Relaxed structures: Fm-3m ZrB12(111) on Pm-3m MgPd(111)

3 cells of ZrB12(111) on 4 of MgPd(111), with [11-2] along [10-1]; the film is strained by −1.8% and −1.8% in the plane and +0.3% along its normal. The learned potential PET-MAD placed the film on the substrate, for up to three pairs of terminations. DFT then relaxed up to 6 Å on each side of the interface, with the rest of the substrate held and the rest of the film rigid, and the same atoms of each slab alone.

The interface (108 B, 28 Mg, 28 Pd and 9 Zr atoms), relaxed in r2SCAN+rVV10:
173
Lattice="8.8875 0 0 -4.4437 7.6968 0 0 0 38.4" pbc="T T F"
Mg 0.004 2.569 6.93
Mg 4.448 2.569 6.93
Mg -2.218 6.417 6.93
Mg 2.226 6.417 6.93
Pd 2.224 1.285 7.964
Pd 6.668 1.285 7.964
Pd 0.002 5.133 7.964
Pd 4.446 5.133 7.964
Mg 0.004 0.002 8.704
Mg 4.447 0.002 8.704
Mg -2.218 3.85 8.704
Mg 2.225 3.85 8.704
Pd 0.003 2.566 9.655
Pd 4.447 2.566 9.655
Pd -2.219 6.415 9.655
Pd 2.225 6.415 9.655
Mg 2.224 1.282 10.583
Mg 6.667 1.282 10.583
Mg 0.002 5.131 10.583
Mg 4.445 5.131 10.583
Pd 0.001 0 11.457
Pd 4.445 0 11.457
Pd -2.221 3.848 11.457
Pd 2.223 3.848 11.457
Mg 0 2.566 12.353
Mg 4.444 2.566 12.353
Mg -2.222 6.414 12.353
Mg 2.222 6.414 12.353
Pd 2.222 1.283 13.26
Pd 6.666 1.283 13.26
Pd 0 5.131 13.26
Pd 4.444 5.131 13.26
Mg 0.011 0.004 14.08
Mg -2.207 3.842 14.085
Mg 2.217 3.846 14.086
Mg 0.005 7.694 14.233
Pd 0.007 2.563 15.146
Pd 4.418 2.551 15.12
Pd -2.178 6.394 15.134
Pd 2.231 6.449 15.131
Mg 2.209 1.219 16.025
Mg 6.617 1.332 16.022
Mg 0.075 5.147 16.027
Mg 4.457 5.132 15.956
Pd -2.247 3.913 16.607
Pd 2.312 3.851 16.612
Pd 4.399 7.64 16.6
Pd 4.448 0.004 16.955
Mg 0 2.572 18.172
Mg 3.29 2.397 18.437
Mg -1.502 5.519 18.427
Mg 2.652 7.504 18.437
Pd 1.66 0.206 18.595
Pd 6.002 2.285 18.581
Pd 4.436 5.133 18.619
Pd 1.212 5.207 18.592
B -1.509 3.427 20.139
B 1.461 3.442 20.149
B -0.007 0.867 20.165
B 7.443 1.719 20.195
B 1.458 1.759 20.188
B -0.036 4.25 20.173
B 5.941 4.304 20.249
B 4.414 6.86 20.235
B 5.885 0.824 20.284
B 2.993 0.873 20.288
B 4.438 1.712 20.291
B 4.42 3.43 20.274
B 2.959 4.26 20.252
B -2.967 5.99 20.274
B -0.038 6.037 20.287
B 2.956 6.009 20.265
B -1.482 6.86 20.292
B 1.474 6.852 20.298
B 0.965 0.896 21.7
B 6.927 2.576 21.696
B 5.42 3.463 21.734
B 0.953 4.264 21.687
B 2.473 5.139 21.73
B -3.491 6.842 21.731
B 2.47 0.011 21.755
B 5.403 1.717 21.753
B 0.964 6.013 21.757
Zr 7.409 0.009 22.342
Zr 2.959 2.592 22.332
Zr -1.517 5.166 22.34
B 3.416 0.012 23.116
B 4.938 0.885 23.119
B 0.494 1.703 23.091
B -1.03 2.57 23.09
B 0.483 3.458 23.093
B 4.931 4.266 23.108
B 3.412 5.142 23.107
B 4.929 6.021 23.111
B 0.486 6.83 23.116
B -0.017 0.836 24.556
B 2.922 0.88 24.555
B 5.933 0.876 24.556
B 1.487 1.706 24.554
B 4.429 1.747 24.558
B 7.364 1.706 24.555
B -1.522 3.446 24.555
B 1.489 3.442 24.556
B 4.426 3.402 24.556
B -0.015 4.313 24.558
B 2.921 4.271 24.555
B 5.931 4.271 24.554
B -2.955 6.008 24.556
B -0.017 5.967 24.556
B 2.922 6.012 24.555
B -1.523 6.837 24.555
B 1.487 6.837 24.554
B 4.429 6.879 24.558
B 5.434 0.008 26.006
B 3.922 0.882 26.006
B -0.522 1.701 26.005
B 0.991 2.573 26.006
B -0.522 3.447 26.006
B 3.922 4.267 26.005
B 5.434 5.139 26.006
B 3.922 6.013 26.006
B -0.522 6.832 26.005
Zr 1.464 0.01 26.695
Zr 5.908 2.576 26.695
Zr 1.464 5.141 26.695
B 6.378 0.008 27.381
B 7.892 0.883 27.38
B 3.449 1.699 27.381
B 1.935 2.574 27.381
B 3.449 3.449 27.38
B -0.994 4.265 27.381
B -2.509 5.14 27.381
B -0.995 6.014 27.38
B 3.449 6.83 27.381
B 2.944 0.836 28.831
B 0.003 0.878 28.832
B 5.88 0.876 28.832
B 1.437 1.706 28.832
B 4.446 1.704 28.833
B 7.389 1.746 28.832
B -1.499 3.402 28.831
B 1.437 3.442 28.832
B 4.447 3.444 28.832
B 0.002 4.269 28.833
B 2.945 4.311 28.832
B 5.881 4.272 28.832
B -3.007 6.007 28.832
B 0.003 6.01 28.832
B 2.944 5.967 28.831
B 1.437 6.838 28.832
B 4.446 6.835 28.833
B -1.499 6.877 28.832
B 8.378 0.011 30.288
B 6.891 0.868 30.289
B 2.45 1.715 30.286
B 3.934 2.577 30.288
B 2.447 3.434 30.289
B -1.994 4.28 30.286
B -0.509 5.142 30.288
B -1.996 5.999 30.289
B 2.45 6.846 30.286
Zr 4.424 0.008 30.769
Zr -0.02 2.573 30.769
Zr 4.424 5.139 30.769
B 0.538 0.017 31.568
B 1.929 0.811 31.568
B 6.365 1.776 31.565
B 4.982 2.582 31.568
B 6.373 3.376 31.568
B 1.921 4.342 31.565
B 0.538 5.148 31.568
B 1.929 5.942 31.568
B -2.523 6.908 31.565

The strained slab of Fm-3m ZrB12(111) alone (108 B and 9 Zr atoms), relaxed in r2SCAN+rVV10:
117
Lattice="8.8875 0 0 -4.4437 7.6968 0 0 0 25.6" pbc="T T F"
B 3.092 4.773 7.028
B 4.531 0.461 7.13
B 0.203 1.147 7.06
B -0.757 2.407 7.072
B 4.508 3.833 7.072
B -1.379 7.212 7.074
B 2.993 1.201 7.238
B 0.143 6.443 7.156
B 1.592 2.133 7.309
B -1.368 3.872 7.252
B 6.055 4.582 7.317
B 0.123 4.705 7.388
B -2.755 6.294 7.414
B 2.988 6.481 7.367
B 4.347 2.194 7.452
B 1.717 3.817 7.452
B 4.505 7.247 7.463
B 1.53 7.331 7.525
B 5.622 1.455 8.547
B 5.317 3.255 8.519
B 7.042 2.538 8.575
B 0.891 0.883 8.691
B 2.478 5.087 8.662
B 0.946 6.061 8.746
B -1.996 7.687 8.714
B 0.955 4.361 8.848
B -3.48 6.849 8.848
Zr -1.461 5.12 9.537
Zr 7.47 0.058 9.554
Zr 2.896 2.632 9.56
B 3.429 0.043 10.096
B 4.98 0.877 10.098
B 0.468 1.7 10.119
B -1.044 2.578 10.09
B 4.939 4.143 10.052
B 3.428 5.069 10.088
B 4.946 5.922 10.15
B 0.463 6.824 10.147
B 0.478 3.442 10.158
B -0.01 0.817 11.574
B 2.929 0.862 11.572
B 5.94 0.858 11.574
B 1.494 1.687 11.572
B 4.436 1.728 11.576
B 7.371 1.687 11.573
B -1.515 3.427 11.572
B 1.496 3.423 11.574
B 4.433 3.383 11.574
B -0.008 4.294 11.576
B 2.927 4.252 11.573
B 5.938 4.252 11.572
B -0.01 5.948 11.574
B -2.948 5.989 11.574
B 2.929 5.993 11.572
B -1.516 6.818 11.573
B 1.494 6.818 11.572
B 4.436 6.86 11.576
B 3.929 0.863 13.024
B -0.515 1.682 13.022
B 0.998 2.554 13.024
B -0.515 3.428 13.024
B 3.929 4.248 13.022
B 5.441 5.12 13.024
B 3.929 5.994 13.024
B -0.515 6.813 13.022
B 0.997 7.686 13.024
Zr 5.915 2.557 13.713
Zr 1.471 5.122 13.713
Zr -2.973 7.688 13.713
B 7.899 0.864 14.398
B 3.456 1.68 14.399
B 1.941 2.555 14.399
B 3.455 3.43 14.398
B -0.988 4.246 14.399
B -2.502 5.121 14.399
B -0.988 5.995 14.398
B 3.456 6.811 14.399
B 1.941 7.686 14.399
B 2.951 0.817 15.848
B 0.01 0.859 15.85
B 5.887 0.857 15.85
B 1.444 1.688 15.85
B 7.396 1.727 15.85
B -1.492 3.383 15.848
B 1.444 3.423 15.85
B 4.454 3.425 15.85
B 2.952 4.293 15.85
B 5.888 4.253 15.85
B 2.951 5.949 15.848
B -3 5.988 15.85
B 0.01 5.991 15.85
B 1.444 6.819 15.85
B -1.492 6.858 15.85
B 4.453 1.685 15.851
B 0.009 4.25 15.851
B 4.453 6.816 15.851
B 6.898 0.849 17.306
B 2.457 1.696 17.303
B 3.941 2.558 17.306
B 2.454 3.415 17.306
B -1.987 4.261 17.303
B -0.502 5.123 17.306
B -1.99 5.981 17.306
B 2.457 6.827 17.303
B 3.941 7.689 17.306
Zr -0.013 2.554 17.786
Zr 4.431 5.12 17.786
Zr -0.013 7.685 17.786
B 1.936 0.792 18.586
B 6.371 1.758 18.583
B 4.988 2.563 18.586
B 6.38 3.357 18.586
B 1.928 4.323 18.583
B 0.545 5.129 18.586
B 1.936 5.923 18.586
B -2.516 6.889 18.583
B -3.899 7.695 18.586

The interface (108 B, 28 Mg, 28 Pd and 9 Zr atoms), relaxed in r2SCAN+rVV10:
173
Lattice="8.8875 0 0 -4.4437 7.6968 0 0 0 38.4" pbc="T T F"
Mg 0.004 2.569 6.883
Mg 4.448 2.569 6.883
Mg -2.218 6.417 6.883
Mg 2.226 6.417 6.883
Pd 2.224 1.285 7.917
Pd 6.668 1.285 7.917
Pd 0.002 5.133 7.917
Pd 4.446 5.133 7.917
Mg 0.004 0.002 8.657
Mg 4.447 0.002 8.657
Mg -2.218 3.85 8.657
Mg 2.225 3.85 8.657
Pd 0.003 2.566 9.608
Pd 4.447 2.566 9.608
Pd -2.219 6.415 9.608
Pd 2.225 6.415 9.608
Mg 2.224 1.282 10.537
Mg 6.667 1.282 10.537
Mg 0.002 5.131 10.537
Mg 4.445 5.131 10.537
Pd 0.001 0 11.41
Pd 4.445 0 11.41
Pd -2.221 3.848 11.41
Pd 2.223 3.848 11.41
Mg 0 2.566 12.306
Mg 4.444 2.566 12.306
Mg -2.222 6.414 12.306
Mg 2.222 6.414 12.306
Pd 2.222 1.283 13.213
Pd 6.666 1.283 13.213
Pd 0 5.131 13.213
Pd 4.444 5.131 13.213
Mg -0.003 0.005 14.146
Mg 4.449 0 14.147
Mg -2.219 3.848 14.123
Mg 2.225 3.85 14.143
Pd 4.436 2.562 15.038
Pd -2.228 6.436 15.043
Pd 0.012 2.567 15.05
Pd 2.224 6.415 15.143
Mg 6.68 1.284 15.828
Mg -0.011 5.149 15.819
Mg 4.446 5.121 15.822
Mg 2.226 1.288 15.957
Pd -2.208 3.844 16.797
Pd 4.507 0.011 16.87
Pd 2.193 3.901 16.858
Pd 4.44 7.642 16.873
Mg 0.027 2.502 17.775
Mg 4.374 2.596 17.757
Mg -2.163 6.445 17.768
Mg 2.233 6.44 18.152
Pd 6.591 1.388 18.371
Pd -0.003 5.042 18.361
Pd 4.537 5.154 18.364
Pd 2.236 1.271 18.63
B 7.765 0.449 19.969
B 0.34 1.29 20.008
B -1.087 2.162 19.982
B 3.169 2.897 20.005
B 4.644 3.709 19.981
B 3.166 4.584 19.973
B -1.318 5.659 19.986
B 0.17 6.492 19.987
B -1.297 7.338 20.002
Zr 5.044 1.28 20.814
Zr 0.781 3.762 20.828
Zr -3.658 6.502 20.816
B -1.649 3.018 21.313
B 5.655 3.762 21.322
B -1.79 4.751 21.315
B 2.676 5.507 21.294
B 1.21 6.467 21.306
B 2.775 7.251 21.292
B 2.705 0.408 21.427
B 1.218 1.289 21.431
B 2.719 2.132 21.427
B 6.623 0.445 22.717
B 6.616 2.111 22.713
B -0.725 4.681 22.745
B 0.714 5.519 22.746
B 3.72 5.553 22.747
B 0.698 0.401 22.845
B -0.746 2.946 22.842
B 2.204 3.019 22.84
B 5.131 2.985 22.826
B 2.219 4.668 22.795
B 5.164 4.723 22.753
B -2.218 5.58 22.82
B -2.237 7.225 22.845
B 0.694 7.257 22.823
B 3.701 7.293 22.814
B 3.712 0.398 22.857
B 0.695 2.136 22.873
B 3.71 2.152 22.862
B 6.183 2.951 24.238
B 6.133 4.712 24.25
B 1.688 5.546 24.235
B 3.23 6.383 24.245
B 1.741 7.309 24.24
B 1.71 0.405 24.277
B 3.225 1.273 24.29
B 1.723 2.157 24.288
B -1.217 3.875 24.254
Zr 8.147 1.279 24.948
Zr 3.703 3.845 24.948
Zr -0.741 6.41 24.948
B 5.687 0.403 25.638
B 4.175 1.279 25.638
B 5.688 2.152 25.637
B 1.243 2.969 25.638
B -0.269 3.845 25.638
B 1.244 4.717 25.637
B 5.687 5.535 25.638
B 4.175 6.41 25.638
B -3.199 7.283 25.637
B 3.679 0.409 27.087
B 6.689 0.409 27.085
B 0.743 0.451 27.09
B 0.741 2.105 27.088
B 3.68 2.15 27.086
B 6.691 2.146 27.088
B -0.765 2.975 27.087
B 2.245 2.975 27.085
B 5.187 3.017 27.09
B -0.764 4.715 27.086
B 2.247 4.711 27.088
B 5.184 4.671 27.088
B -2.199 5.54 27.085
B 3.679 5.541 27.087
B 0.743 5.582 27.09
B 0.741 7.237 27.088
B -2.197 7.277 27.088
B 3.68 7.281 27.086
B 4.682 2.139 28.512
B 0.239 4.705 28.512
B 4.682 7.27 28.512
B 4.699 0.392 28.551
B 6.203 1.277 28.561
B 0.255 2.958 28.551
B 1.76 3.843 28.561
B 4.699 5.524 28.551
B -2.684 6.409 28.561
Zr 2.199 1.302 29.126
Zr 6.643 3.868 29.126
Zr 2.199 6.434 29.126
B 8.635 0.419 29.85
B 4.191 2.985 29.85
B -0.253 5.55 29.85
B 7.132 1.247 29.998
B -0.169 2.125 29.976
B 2.688 3.812 29.998
B 4.275 4.691 29.976
B -1.756 6.378 29.998
B -0.169 7.256 29.976
B 3.412 2.354 31.242
B -1.032 4.92 31.242
B 3.412 7.485 31.242
B 3.493 0.625 31.27
B 0.616 0.737 31.314
B 6.472 2.371 31.349
B -0.951 3.191 31.27
B 5.059 3.303 31.314
B 2.028 4.937 31.349
B 3.493 5.756 31.27
B 0.616 5.868 31.314
B -2.415 7.503 31.349
B 6.459 0.663 31.603
B 0.536 2.402 31.626
B 2.015 3.229 31.603
B 4.98 4.968 31.626
B -2.429 5.795 31.603
B 0.536 7.533 31.626

The strained slab of Fm-3m ZrB12(111) alone (108 B and 9 Zr atoms), relaxed in r2SCAN+rVV10:
117
Lattice="8.8875 0 0 -4.4437 7.6968 0 0 0 25.6" pbc="T T F"
B 7.683 0.487 7.017
B 0.174 1.298 7.027
B 7.666 2.087 7.024
B 3.238 3.053 7.016
B 4.617 3.864 7.027
B 3.221 4.652 7.024
B -1.205 5.619 7.017
B 0.174 6.431 7.027
B -1.222 7.219 7.023
Zr 5.16 1.294 7.784
Zr 0.718 3.86 7.784
Zr 5.161 6.427 7.784
B 2.704 0.431 8.297
B 1.218 1.3 8.302
B 2.711 2.148 8.295
B 7.148 2.997 8.297
B 5.661 3.866 8.302
B -1.733 4.714 8.295
B 2.704 5.562 8.297
B 1.218 6.431 8.302
B 2.711 7.279 8.295
B 6.64 0.456 9.745
B 6.637 2.109 9.741
B 2.196 3.022 9.746
B 2.194 4.675 9.742
B -2.247 5.587 9.746
B -2.25 7.24 9.742
B 0.699 0.413 9.754
B 3.701 0.413 9.766
B 0.693 2.152 9.77
B 3.708 2.155 9.755
B -0.743 2.979 9.766
B 5.143 2.979 9.753
B -0.736 4.721 9.755
B 5.137 4.717 9.769
B 0.699 5.544 9.753
B 3.701 5.545 9.766
B 0.693 7.283 9.77
B 3.708 7.287 9.756
B 1.705 0.409 11.204
B 3.219 1.293 11.215
B 1.703 2.169 11.213
B 6.149 2.975 11.203
B -1.224 3.858 11.215
B 6.147 4.735 11.213
B 1.705 5.54 11.204
B 3.219 6.423 11.215
B 1.704 7.301 11.213
Zr 8.136 1.291 11.898
Zr 3.692 3.857 11.898
Zr -0.751 6.422 11.898
B 5.676 0.415 12.588
B 4.165 1.291 12.588
B 5.678 2.163 12.587
B 1.232 2.981 12.588
B -0.279 3.856 12.588
B 1.234 4.729 12.587
B 5.676 5.546 12.588
B 4.165 6.422 12.588
B -3.21 7.295 12.587
B 3.668 0.421 14.037
B 6.678 0.421 14.036
B 0.733 0.463 14.04
B 0.73 2.117 14.038
B 3.669 2.162 14.037
B 6.68 2.158 14.038
B -0.776 2.987 14.037
B 2.234 2.987 14.036
B 5.176 3.029 14.04
B -0.775 4.727 14.037
B 2.236 4.723 14.038
B 5.174 4.683 14.038
B -2.209 5.552 14.036
B 0.733 5.594 14.04
B 3.668 5.553 14.037
B 0.73 7.248 14.038
B -2.207 7.289 14.038
B 3.669 7.293 14.037
B 4.688 0.404 15.501
B 6.193 1.289 15.511
B 4.672 2.151 15.463
B 0.244 2.97 15.501
B 1.749 3.855 15.511
B 0.228 4.716 15.463
B 4.688 5.535 15.501
B -2.695 6.42 15.511
B 4.672 7.282 15.463
Zr 2.189 1.314 16.076
Zr 6.632 3.88 16.076
Zr 2.189 6.446 16.076
B 8.624 0.431 16.8
B 4.181 2.997 16.8
B -0.263 5.562 16.8
B 7.121 1.258 16.948
B -0.179 2.137 16.926
B 2.677 3.824 16.948
B 4.265 4.703 16.926
B -1.766 6.39 16.948
B -0.179 7.268 16.926
B 3.482 0.637 18.22
B 3.401 2.366 18.192
B -0.961 3.202 18.22
B -1.042 4.931 18.192
B 3.482 5.768 18.22
B 3.401 7.497 18.192
B 0.605 0.749 18.264
B 6.462 2.383 18.299
B 5.049 3.315 18.264
B 2.018 4.949 18.299
B 0.605 5.88 18.264
B -2.426 7.514 18.299
B 6.448 0.675 18.553
B 0.525 2.414 18.577
B 2.005 3.241 18.553
B 4.969 4.979 18.577
B -2.439 5.806 18.553
B 0.525 7.545 18.577

The interface (108 B, 28 Mg, 28 Pd and 9 Zr atoms), relaxed in r2SCAN+rVV10:
173
Lattice="8.8875 0 0 -4.4437 7.6968 0 0 0 38.4" pbc="T T F"
Pd 2.224 1.286 7.079
Pd 6.668 1.286 7.079
Pd 0.003 5.135 7.079
Pd 4.446 5.135 7.079
Mg 0.003 0.002 7.702
Mg 4.447 0.002 7.702
Mg -2.219 3.851 7.702
Mg 2.225 3.851 7.702
Pd 0.003 2.568 8.596
Pd 4.447 2.568 8.596
Pd -2.219 6.416 8.596
Pd 2.225 6.416 8.596
Mg 2.223 1.283 9.583
Mg 6.667 1.283 9.583
Mg 0.001 5.131 9.583
Mg 4.445 5.131 9.583
Pd 0.001 0 10.471
Pd 4.445 0 10.471
Pd -2.221 3.849 10.471
Pd 2.223 3.849 10.471
Mg 0 2.565 11.334
Mg 4.444 2.565 11.334
Mg -2.222 6.413 11.334
Mg 2.222 6.413 11.334
Pd 2.222 1.283 12.249
Pd 6.666 1.283 12.249
Pd 0 5.131 12.249
Pd 4.444 5.131 12.249
Mg 0 0 13.156
Mg 4.444 0 13.156
Mg -2.222 3.848 13.156
Mg 2.222 3.848 13.156
Pd 2.222 6.412 14.019
Pd 0.02 2.553 14.051
Pd 4.423 2.555 14.053
Pd -2.226 6.436 14.054
Mg 6.66 1.291 14.98
Mg -0.003 5.119 14.98
Mg 4.457 5.127 14.982
Mg 2.222 1.278 15.07
Pd -2.218 3.846 15.814
Pd 8.873 0.01 15.888
Pd 2.236 3.85 15.887
Pd -0.003 7.676 15.894
Mg 2.221 6.408 16.723
Mg 0.049 2.538 16.808
Mg 4.397 2.53 16.809
Mg -2.23 6.469 16.812
Pd 6.644 1.266 17.686
Pd 0.018 5.101 17.687
Pd 4.455 5.15 17.683
Pd 2.235 1.273 18.265
Mg 6.664 3.836 18.345
Mg 2.241 3.953 18.485
Mg 0.095 7.62 18.491
Mg 4.344 7.649 18.488
B 6.682 2.094 19.907
B 5.139 2.944 19.923
B -0.674 2.966 19.912
B -0.718 4.734 19.89
B 5.141 4.703 19.892
B -2.231 5.614 19.909
B 6.632 0.411 19.999
B 3.713 2.045 19.989
B 0.813 2.18 19.988
B 0.774 5.518 19.996
B 3.712 5.588 19.995
B -2.306 7.3 19.99
B 3.62 0.334 20.57
B 0.707 0.532 20.566
B 2.339 2.957 20.562
B 2.332 4.736 20.567
B 0.721 7.141 20.575
B 3.611 7.338 20.567
B 6.155 2.957 21.448
B -1.199 3.848 21.438
B 6.151 4.728 21.436
B 2.05 0.291 21.599
B 3.159 1.623 21.6
B 1.453 1.92 21.599
B 1.447 5.765 21.596
B 3.164 6.054 21.596
B 2.057 7.393 21.599
Zr 8.018 1.489 22.326
Zr 3.947 3.848 22.33
Zr -0.846 6.22 22.365
B 5.725 2.21 22.92
B -0.349 3.854 22.915
B -3.155 5.468 22.914
B 5.755 0.47 22.953
B 4.198 1.367 22.952
B 1.141 2.941 22.955
B 1.146 4.742 22.959
B 4.202 6.304 22.956
B -3.129 7.212 22.956
B 0.742 0.449 24.408
B 3.677 0.407 24.405
B 6.687 0.407 24.403
B 0.739 2.103 24.406
B 3.678 2.148 24.404
B 6.689 2.144 24.406
B -0.767 2.973 24.405
B 2.243 2.973 24.403
B 5.185 3.015 24.408
B -0.766 4.713 24.404
B 2.245 4.709 24.406
B 5.183 4.669 24.406
B -2.201 5.538 24.403
B 3.677 5.539 24.405
B 0.742 5.58 24.408
B 0.739 7.234 24.406
B -2.198 7.275 24.406
B 3.678 7.279 24.404
B 4.678 0.403 25.854
B 6.191 1.275 25.856
B 4.678 2.149 25.856
B 0.234 2.968 25.854
B 1.747 3.841 25.856
B 0.234 4.715 25.856
B 4.678 5.534 25.854
B -2.697 6.406 25.856
B 4.678 7.28 25.856
Zr 2.22 1.277 26.545
Zr 6.664 3.843 26.545
Zr 2.22 6.408 26.545
B 8.649 0.401 27.231
B 7.135 1.276 27.23
B -0.239 2.15 27.229
B 4.206 2.966 27.231
B 2.691 3.841 27.23
B 4.205 4.716 27.229
B -0.238 5.532 27.231
B -1.753 6.407 27.23
B -0.239 7.282 27.229
B 0.758 0.405 28.683
B 3.701 0.448 28.682
B 6.637 0.408 28.681
B 0.759 2.146 28.682
B 3.701 2.104 28.68
B 6.637 2.143 28.681
B -0.743 3.013 28.682
B 2.193 2.974 28.681
B 5.202 2.971 28.683
B -0.743 4.669 28.68
B 2.193 4.709 28.681
B 5.203 4.711 28.682
B -2.251 5.539 28.681
B 0.759 5.537 28.683
B 3.701 5.579 28.682
B 3.701 7.235 28.68
B -2.251 7.274 28.681
B 0.759 7.277 28.682
B 7.65 0.416 30.135
B 0.247 1.278 30.138
B 7.647 2.135 30.138
B 3.206 2.982 30.135
B 4.691 3.844 30.138
B 3.204 4.701 30.138
B -1.238 5.548 30.135
B 0.247 6.41 30.138
B -1.24 7.267 30.138
Zr 5.18 1.275 30.618
Zr 0.736 3.84 30.618
Zr 5.18 6.406 30.618
B 2.677 0.478 31.415
B 1.294 1.284 31.418
B 2.685 2.078 31.418
B 7.121 3.044 31.415
B 5.738 3.849 31.418
B -1.758 4.643 31.418
B 2.677 5.609 31.415
B 1.294 6.415 31.418
B 2.685 7.209 31.418
